Relaxed structures from a DFT study of a free-standing 1.17 nm thick (11-20) film of TaN (P-6m2); 8 atomic layers

They can include metastable forms, forms that only their symmetry keeps from distorting, and reference structures, such as a clean host or a free molecule. Many lattices were held, and may come from another functional.

A film (8 N and 8 Ta atoms), relaxed in PBEsol:
16
Lattice="2.8862 0 0 0 5.0874 0 0 0 25.3" pbc="T T F"
Ta 0 2.44 7.634
N 1.443 0.979 7.698
Ta 0 0.005 8.964
N 1.443 3.404 8.986
N 1.443 0.831 10.467
Ta 0 2.537 10.462
N 1.443 3.385 11.926
Ta 0 5.074 11.913
N 1.443 0.841 13.374
Ta 0 2.53 13.387
N 1.443 3.375 14.833
Ta 0 5.08 14.838
N 1.443 0.86 16.314
Ta 0 2.549 16.336
N 1.443 3.523 17.602
Ta 0 4.983 17.666

A film (8 N and 8 Ta atoms, spin-polarized), relaxed in r2SCAN:
16
Lattice="2.8862 0 0 0 5.0874 0 0 0 25.3" pbc="T T F"
N 1.443 0.959 7.642
Ta 0 2.437 7.585
Ta 0 0.005 8.938
N 1.443 3.406 8.966
N 1.443 0.833 10.447
Ta 0 2.544 10.446
N 1.443 3.39 11.917
Ta 0 5.08 11.909
N 1.443 0.847 13.383
Ta 0 2.537 13.391
Ta 0 0 14.854
N 1.443 3.376 14.853
N 1.443 0.862 16.334
Ta 0 2.549 16.362
N 1.443 3.502 17.658
Ta 0 4.98 17.715
